Relaxed structures: amorphous Si27Ta27Zr24La22 oxide

A learned potential made each cell by melting and quenching, and DFT then relaxed it at 0 K.

A cell of the glass, with its volume free (La7O67Si9Ta9Zr8), relaxed in r2SCAN+rVV10:
100
Lattice="11.0398 0 0 0 11.0398 0 0 0 11.0398" pbc="T T T"
O 8.704 5.369 0.168
O 6.084 7.177 0.315
Ta 9.446 9.71 0.312
La 7.522 2.696 0.411
O 5.301 4.109 0.38
Ta 0.592 3.503 0.663
O 9.837 3.101 1.144
O 10.769 5.391 1.197
O 0.001 9.752 1.168
O 3.535 2.464 1.367
O 2.022 4.484 1.41
O 3.834 6.448 1.483
Zr 4.846 10.896 1.505
O 2.809 0.057 1.554
Ta 3.92 4.476 1.638
Si 5.177 7.406 1.646
O 4.506 8.898 1.643
La 1.991 8.596 1.694
O 6.22 1.293 1.824
Si 9.215 4.903 1.891
O 8.336 9.344 1.883
Si 2.465 1.544 2.165
O 0.899 2.109 2.227
O 7.753 4.108 2.215
O 8.843 1.168 2.584
O 8.82 6.317 2.67
O 6.006 7.058 2.946
O 0.021 7.899 3.187
O 10.041 4.147 3.325
Ta 10.137 2.277 3.358
O 4.455 4.44 3.357
Zr 8.971 8.16 3.368
O 5.387 10.579 3.491
Zr 7.048 1.154 3.735
O 2.945 1.639 3.722
O 1.458 10.315 3.699
La 6.994 5.383 4.121
O 2.482 7.946 4.073
O 6.168 2.715 4.365
O 0.249 1.49 4.654
Ta 0.675 8.904 4.658
O 8.721 2.112 4.855
O 9.878 9.398 4.872
O 7.893 7.619 4.965
Si 5.212 10.24 5.095
Ta 1.951 0.704 5.156
O 6.714 10.901 5.441
La 4.253 3.211 5.476
O 5.051 5.994 5.534
Zr 3.145 6.747 5.517
O 3.773 10.925 5.5
O 2.433 4.961 5.689
O 5.184 8.917 6.036
O 0.997 7.483 6.101
O 2.287 2.119 6.317
O 1.196 10.282 6.255
O 10.221 3.574 6.425
La 7.969 9.144 6.644
Ta 8.978 2.231 6.779
O 7.456 5.168 6.79
O 7.035 2.128 6.95
O 9.537 0.48 7.135
La 1.094 4.013 7.399
Zr 5.613 6.144 7.438
O 4.684 1.033 7.622
O 4.763 4.267 7.602
O 3.57 7.103 7.584
Si 0.452 7.786 7.606
O 10.168 8.682 7.621
Si 6.16 1.384 8.076
La 3.924 9.902 8.073
Zr 0.162 10.684 8.128
O 0.473 1.779 8.345
Si 8.051 4.802 8.267
O 6.703 7.63 8.261
O 1.56 8.701 8.394
O 8.652 3.324 8.509
O 0.613 6.386 8.452
O 6.901 10.974 8.475
O 9.111 5.95 8.831
O 2.148 0.102 9.052
O 2.85 2.795 9.094
O 6.693 5.159 9.204
Si 1.755 1.636 9.354
O 6.081 2.27 9.457
Zr 4.588 3.739 9.49
Ta 2.571 7.099 9.456
O 3.481 5.482 9.764
O 10.264 10.447 9.766
O 0.317 4.319 9.961
Zr 7.537 7.044 10.121
O 3.553 8.454 10.111
O 7.711 9.115 10.096
Si 7.005 10.56 10.072
Ta 10.486 6.061 10.397
O 5.486 10.628 10.611
O 1.222 1.909 10.849
O 1.189 7.043 10.828
O 9.609 7.783 10.77
O 8.117 0.335 10.934

A cell of the glass, with its volume free (La7O67Si9Ta9Zr8), relaxed in r2SCAN+rVV10:
100
Lattice="11.1078 0 0 0 11.1078 0 0 0 11.1078" pbc="T T T"
O 7.33 6.941 0.141
O 0.203 0.849 0.232
Zr 5.529 6.044 0.153
O 8.851 4.422 0.325
O 5.87 1.34 0.511
O 8.62 0.89 0.622
Zr 7.654 2.951 0.968
Si 5.777 10.842 0.956
O 5.996 4.149 1.071
O 2.137 5.883 1.053
O 4.345 10.248 1.313
Si 0.675 1.099 1.738
O 2.772 8.456 1.77
O 2.06 0.331 1.919
O 5.169 6.445 2.033
O 0.606 2.737 2.09
Si 2.013 7.053 2.125
O 6.851 10.407 2.065
O 0.43 7.482 2.327
Ta 8.631 0.064 2.545
O 8.322 2.087 2.661
O 9.303 9.375 2.713
O 10.656 0.463 2.758
O 10.049 4.594 2.962
Zr 5.467 4.677 3.018
Ta 3.054 10.028 2.964
O 3.571 3.848 3.362
Si 11.096 3.453 3.473
O 7.478 4.819 3.516
O 2.475 6.559 3.636
O 4.336 0.19 3.651
O 5.767 2.739 3.678
Ta 10.59 8.292 3.721
Si 8.954 5.346 3.93
O 9.05 6.983 3.872
O 1.283 9.659 3.882
O 7.992 0.08 4.28
O 3.83 8.85 4.266
La 6.218 9.054 4.26
O 1.072 4.233 4.378
O 2 1.403 4.461
O 10.44 2.392 4.514
Zr 4.06 1.991 4.588
Ta 2.76 4.996 4.74
Zr 0.353 0.509 4.783
O 4.805 5.711 4.846
La 7.671 2.408 4.939
O 0.097 7.296 5.205
O 10.278 9.685 5.209
O 9.228 4.839 5.469
O 6.837 7.119 5.811
O 5.708 1.457 5.907
O 3.466 3.529 5.949
La 2.148 8.255 6
O 5.609 9.906 6.099
Si 5.742 5.987 6.153
O 2.346 5.811 6.429
O 10.16 0.857 6.483
O 3.556 0.547 6.571
O 6.46 4.584 6.591
Si 5.152 0.179 6.734
La 9.166 6.884 6.697
O 1.238 10.68 6.655
Ta 10.214 10.161 7.091
La 10.382 3.175 7.222
O 8.072 2.581 7.327
O 4.761 6.281 7.435
O 8.471 9.522 7.358
Si 2.209 0.624 7.546
O 1.638 2.164 7.505
O 10.976 8.36 7.672
Zr 2.539 4.111 7.822
O 3.361 8.464 8.04
O 5.515 0.064 8.308
Ta 6.997 3.781 8.264
O 0.698 4.621 8.34
O 8.772 4.898 8.439
Si 4.604 7.533 8.476
O 6.019 8.273 8.538
O 5.488 2.617 8.638
O 10.732 10.598 8.921
O 2.548 0.128 9.014
O 8.638 7.504 8.98
O 7.991 0.336 9.146
Zr 7.536 9.3 9.214
O 10.138 2.256 9.403
O 6.608 5.181 9.613
Ta 6.326 1.165 9.657
O 2.968 4.254 9.687
Zr 10.611 8.375 9.757
O 7.498 2.673 10.014
O 4.295 7.123 10.039
Ta 9.793 0.648 10.171
Ta 8.537 5.867 10.186
O 10.404 6.382 10.433
La 3.09 9.51 10.38
O 9.157 9.57 10.547
O 1.155 8.598 10.623
O 6.123 10.274 10.565
La 0.961 4.566 10.776

A cell of the glass, with its volume free (La7O67Si9Ta9Zr8), relaxed in r2SCAN+rVV10:
100
Lattice="11.2807 0 0 0 11.2807 0 0 0 11.2807" pbc="T T T"
Ta 4.955 8.179 0.104
O 3.929 6.68 0.167
O 4.266 9.931 0.389
O 10.285 10.324 0.525
Si 4.009 0.239 0.695
O 0.35 1.501 0.733
Si 8.148 3.861 0.893
O 9.088 2.553 1.131
O 0.081 4.014 1.231
Ta 0.88 10.946 1.163
O 5.35 0.869 1.345
O 8.937 5.155 1.442
O 2.667 0.352 1.597
Ta 10.815 5.771 1.642
La 8.202 8.873 1.569
O 6.731 3.767 1.661
O 5.748 8.053 1.976
O 7.682 10.958 2.009
La 2.874 4.432 2.122
O 1.107 9.298 2.138
O 1.365 6.285 2.158
O 9.808 7.362 2.373
Si 6.355 0.38 2.558
O 11.123 0.179 2.852
La 10.497 2.363 2.975
Si 6.284 3.341 3.175
O 3.783 6.467 3.201
Zr 2.026 7.906 3.207
O 4.734 3.715 3.336
O 6.719 1.776 3.393
Si 4.867 7.772 3.353
O 3.714 8.907 3.476
O 5.599 10.807 3.664
O 1.125 3.481 3.751
O 10.719 5.446 3.833
O 9.2 9.016 4.17
Ta 9.864 7.165 4.343
Zr 11.07 10.104 4.276
O 7.104 4.058 4.385
O 0.409 8.018 4.38
O 5.766 7.372 4.597
O 1.64 10.293 4.941
O 8.399 6.285 5.085
O 10.011 3.116 5.215
Ta 0.591 4.286 5.399
La 4.997 5.408 5.442
O 2.722 4.344 5.475
O 10.189 11.18 5.643
La 5.545 0.447 5.673
O 3.056 1.069 5.821
Zr 8.423 4.416 5.912
O 6.424 9.625 6.129
O 4.917 2.875 6.224
O 1.097 6.064 6.241
Si 2.475 10.838 6.179
O 10.202 7.704 6.342
O 3.767 9.918 6.459
Ta 3.119 2.883 6.647
La 8.598 9.54 6.61
O 0.998 2.896 6.652
O 10.264 5.09 6.656
Si 11.018 6.496 7.04
O 6.763 5.014 7.079
O 7.773 0.589 7.264
O 4.369 6.917 7.33
La 10.223 1.498 7.367
Zr 5.211 8.873 7.49
O 1.581 10.989 7.528
O 8.482 3.367 7.828
O 3.446 4.225 8.214
O 7.168 8.386 8.32
O 3.254 1.878 8.39
O 10.065 10.396 8.4
O 5.378 10.864 8.353
O 10.998 6.757 8.61
Ta 7.226 4.411 8.877
Zr 6.847 0.65 8.988
Zr 3.814 6.222 9.16
Zr 2.002 0.481 9.3
O 0.487 1.679 9.321
O 6.075 2.55 9.261
O 8.019 6.116 9.268
O 4.581 8.222 9.485
O 5.388 4.87 9.599
O 1.925 6.057 9.639
Si 7.802 7.684 9.63
Ta 4.214 3.074 9.655
O 11.097 4.317 9.756
Si 0.336 5.849 9.811
O 9.258 1.211 9.853
Ta 9.428 10.518 10.132
O 9.074 8.496 10.237
O 7.54 10.573 10.321
O 3.775 1.067 10.569
O 8.07 3.854 10.563
O 1.446 10.451 10.693
Zr 10.571 2.651 10.774
O 6.796 7.758 10.947
O 3.421 3.706 11.162
O 11.075 6.5 11.207

A cell of the glass, with its volume free (La8O66Si9Ta8Zr8), relaxed in r2SCAN+rVV10:
99
Lattice="11.1144 0 0 0 11.1144 0 0 0 11.1144" pbc="T T T"
O 10.285 7.853 0.135
O 1.923 1.924 0.338
O 4.504 2.733 0.309
Zr 3.069 7.124 0.278
O 6.985 0.105 0.386
Ta 5.302 1.151 0.729
O 2.487 9.091 0.762
O 7.913 6.798 0.904
Ta 2.016 10.974 0.857
O 9.256 1.755 1.321
O 3.909 0.147 1.395
O 9.493 9.85 1.402
Zr 3.096 3.711 1.46
Ta 6.353 5.586 1.597
O 5.182 7.392 1.628
O 1.032 4.503 1.842
Zr 9.319 7.856 2.093
O 2.523 6.684 2.227
O 4.817 4.624 2.255
O 6.137 1.609 2.364
O 7.536 4.447 2.478
O 10.081 5.939 2.479
O 7.3 9.006 2.495
O 1.406 10.857 2.547
La 8.011 0.112 2.624
O 0.285 8.019 2.64
Si 5.957 8.164 2.846
La 9.882 3.656 2.879
Ta 0.836 6.236 3.11
O 2.891 2.83 3.28
La 2.509 8.921 3.398
O 6.587 6.804 3.574
O 4.997 9.072 3.789
La 6.253 3.354 4.178
O 9.167 7.892 4.203
O 11.07 1.634 4.421
O 9.478 10.599 4.436
O 0.256 4.846 4.516
O 1.629 7.135 4.677
Si 2.983 2.556 4.838
O 8.554 3.302 4.787
O 2.99 0.935 5.102
O 6.992 0.864 5.178
Si 9.387 9.125 5.215
O 4.333 3.139 5.517
Zr 7.359 6.961 5.531
Ta 10.731 0.428 5.668
O 1.849 3.227 5.811
O 6.762 5.075 5.826
O 2.736 9.623 5.808
Si 0.657 4.36 6.024
O 7.972 9.082 6.015
O 10.814 9.404 5.992
La 5.671 10.007 5.962
O 9.039 6.25 6.35
Si 2.659 0.01 6.387
Zr 8.656 4.346 6.548
O 5.725 7.806 6.466
Si 7.696 1.194 6.591
O 9.321 1.097 6.687
O 10.55 3.681 6.805
O 1.199 0.45 7.012
O 1.326 5.48 6.977
La 1.611 7.791 7.037
O 7.238 2.646 7.183
O 3.898 0.202 7.462
La 3.521 4.286 7.516
O 3.73 6.55 7.635
O 7.105 0.177 7.693
Ta 5.08 7.596 8.429
O 3.386 8.948 8.516
O 5.624 9.553 8.564
Si 6.795 3.28 8.697
O 5.296 3.677 8.672
O 8.01 4.378 8.664
O 6.824 6.835 8.754
O 1.986 3.18 8.923
Si 4.042 10.435 8.928
O 10.912 8.759 8.965
O 10.101 6.131 9.385
Zr 1.387 1.439 9.479
Ta 7.082 10.716 9.592
O 8.923 0.406 9.758
O 10.675 2.362 9.797
O 2.735 11.056 9.755
O 5.133 0.221 9.919
O 7.182 2.241 9.913
Si 10.975 7.421 9.853
O 7.967 9.144 9.926
O 1.389 6.91 10.05
Zr 8.047 6.017 10.088
O 4.64 7.219 10.217
La 0.605 4.533 10.418
Zr 9.905 9.865 10.576
Ta 9.02 2.323 10.699
O 0.426 11.019 10.801
O 6.507 4.975 10.966
O 9.249 4.139 11.113
O 2.864 5.092 11.113

A cell of the glass, with its volume free (La7O67Si9Ta9Zr8), relaxed in r2SCAN+rVV10:
100
Lattice="11.1832 0 0 0 11.1832 0 0 0 11.1832" pbc="T T T"
O 8.592 3.303 0.04
O 8.104 5.734 0.001
O 6.593 8.065 0.139
O 8.62 10.141 0.137
O 3.532 2.015 0.154
O 1.843 9.44 0.26
O 5.6 5.377 0.352
Ta 6.741 10.035 0.438
O 10.396 5.556 0.539
Zr 4.413 3.613 0.679
Zr 1.16 4.796 0.752
Ta 5.076 7.116 1.177
O 10.431 8.432 1.199
La 2.457 0.264 1.381
O 6.459 0.474 1.383
Ta 9.066 4.521 1.421
Zr 1.256 8.016 1.529
O 10.996 0.135 1.608
O 10.824 3.553 1.786
O 3.292 7.336 1.939
O 2.925 4.232 1.975
O 5.358 9.158 1.981
Ta 9.661 10.009 1.962
O 5.831 2.945 2.21
O 7.801 9.361 2.33
O 1.141 6.189 2.523
O 8.559 2.925 2.62
Ta 7.131 1.575 2.837
O 1.391 1.823 2.815
Zr 10.513 1.846 2.78
O 8.089 5.597 2.79
O 5.018 5.911 2.813
O 8.845 0.519 2.87
O 1.968 9.418 2.909
Si 6.444 9.511 3.191
Zr 2.934 5.743 3.329
O 10.243 9.43 3.699
O 3.363 0.269 3.928
O 6.305 10.96 3.88
O 10.322 5.098 3.959
O 6.509 8.258 4.208
Si 8.836 5.697 4.254
La 5.899 4.287 4.409
O 1.565 4.143 4.495
Zr 2.306 2.124 4.585
O 6.942 2.107 4.635
O 9.119 7.227 4.69
Ta 2.534 9.843 4.658
O 10.629 2.598 4.759
O 4.158 2.722 4.825
Si 0.009 4.136 4.93
O 4.107 8.724 5.07
O 1.123 0.122 5.154
O 8.035 4.776 5.306
O 3.508 5.765 5.285
O 1.073 8.737 5.34
Ta 10.325 8.506 5.402
Si 5.59 8.224 5.516
La 5.291 0.815 5.977
O 5.664 6.711 6.118
O 9.096 9.564 6.358
O 10.851 4.605 6.456
O 3.125 10.74 6.527
O 6.24 9.313 6.585
Si 1.685 0.343 6.686
O 1.847 1.966 6.661
La 8.596 2.616 6.714
Si 4.264 5.974 6.688
O 10.762 7.226 6.792
O 6.291 2.845 7.02
O 7.501 0.326 7.084
Si 7.758 9.932 7.24
O 4.476 4.545 7.403
Si 11.113 5.841 7.529
O 3.817 6.973 7.838
O 0.905 10.987 7.952
O 4.15 1.933 8.092
Si 5.129 3.19 8.079
O 1.429 5.66 8.091
O 10.24 2.507 8.335
O 7.764 9.145 8.638
O 7.993 4.077 8.696
O 10.127 5.723 8.819
O 6.569 6.491 8.954
La 5.317 8.536 8.976
O 2.566 8.694 9.04
La 2.03 2.354 9.177
Zr 2.604 6.497 9.513
O 10.863 9.017 9.56
Ta 1.272 9.897 9.596
O 5.477 3.599 9.659
Zr 9.871 3.825 9.663
Ta 6.883 5.017 9.922
La 9.144 7.762 10.237
O 5.62 10.426 10.229
O 1.57 0.486 10.352
O 0.54 3.546 10.48
O 2.929 4.693 10.535
O 4.156 7.329 10.72
O 1.331 6.728 11.058

A cell of the glass, with its volume free (La7O67Si9Ta9Zr8), relaxed in r2SCAN+rVV10:
100
Lattice="11.1007 0 0 0 11.1007 0 0 0 11.1007" pbc="T T T"
Si 1.175 6.098 0.223
O 7.42 10.351 0.339
O 4.315 5.631 0.534
O 2.088 7.427 0.59
Si 3.47 4.292 0.683
O 1.936 4.744 1.027
Zr 4.082 7.69 1.021
O 4.736 9.693 0.955
Zr 9.321 6.389 1.14
O 9.455 8.451 1.056
O 0.87 1.806 1.235
O 6.171 7.362 1.253
Ta 9.087 10.317 1.277
O 9.043 1.355 1.385
Ta 5.954 2.525 1.398
O 9.802 3.767 1.435
O 4.125 3.138 1.64
O 0.168 6.19 1.687
O 5.769 0.815 2.031
O 10.962 10.532 2.044
Si 8.972 2.682 2.342
O 2.743 11.023 2.335
O 7.405 3.053 2.533
O 7.988 6.142 2.621
La 0.906 8.438 2.603
Ta 1.161 0.69 2.8
Si 6.538 6.856 2.783
O 3.416 8.083 3.015
O 8.435 10.246 3.028
La 0.642 4.23 3.102
O 5.264 6.04 3.383
La 5.152 10.402 3.533
O 9.842 2.496 3.703
O 6.666 8.204 3.709
O 1.799 2.194 3.839
O 2.97 4.462 3.808
O 10.117 7.973 3.935
O 1.364 6.563 4.141
O 4.74 1.666 4.241
Zr 3.409 6.377 4.241
O 0.831 10.545 4.368
Zr 8.397 8.971 4.569
Ta 3.49 2.815 4.822
O 10.538 4.859 4.985
O 7.73 4.426 5.334
O 6.935 10.309 5.255
Zr 10.802 6.771 5.49
Zr 9.357 3.149 5.675
Si 0.333 9.991 5.828
O 8.591 7.143 5.94
O 8.06 1.666 6.043
O 4.45 4.085 5.985
O 9.796 9.813 5.98
O 0.931 8.488 6.069
O 2.715 1.898 6.224
O 3.378 6.477 6.283
O 10.99 2.375 6.638
O 4.886 11.066 6.639
Ta 6.827 0.449 6.765
Ta 7.712 5.551 6.802
Si 4.457 5.412 6.899
O 5.877 6.192 6.936
O 0.931 11.022 6.917
O 9.22 4.356 7.392
Ta 1.347 1.685 7.546
O 10.964 6.572 7.589
O 3.267 9.354 7.77
O 6.126 1.765 8.049
O 7.658 10.535 8.022
Si 4 10.75 7.958
O 1.888 3.514 8.139
La 9.037 8.741 8.228
La 1.829 7.845 8.342
O 6.852 4.332 8.434
O 8.336 6.526 8.417
O 4.046 5.103 8.451
O 3.034 0.821 8.57
O 0.08 9.414 8.904
Si 2.736 4.383 9.139
Zr 9.989 5.353 9.06
O 5.005 10.59 9.305
O 0.558 1.129 9.375
Ta 6.852 2.731 9.475
O 8.59 2.24 9.783
O 1.981 5.661 9.804
O 7.212 8.338 9.755
Si 0.4 10.63 9.918
O 10.889 3.808 9.964
La 6.323 6.107 9.99
O 4.685 7.968 10.19
O 3.324 3.448 10.362
O 10.956 6.619 10.446
Ta 5.963 9.5 10.5
O 8.582 5.554 10.67
O 1.727 10.261 10.743
O 10.109 10.965 10.715
O 5.744 1.615 10.767
Zr 10.365 2.186 10.894
La 3.347 0.711 11.043
O 6.437 3.878 11.089
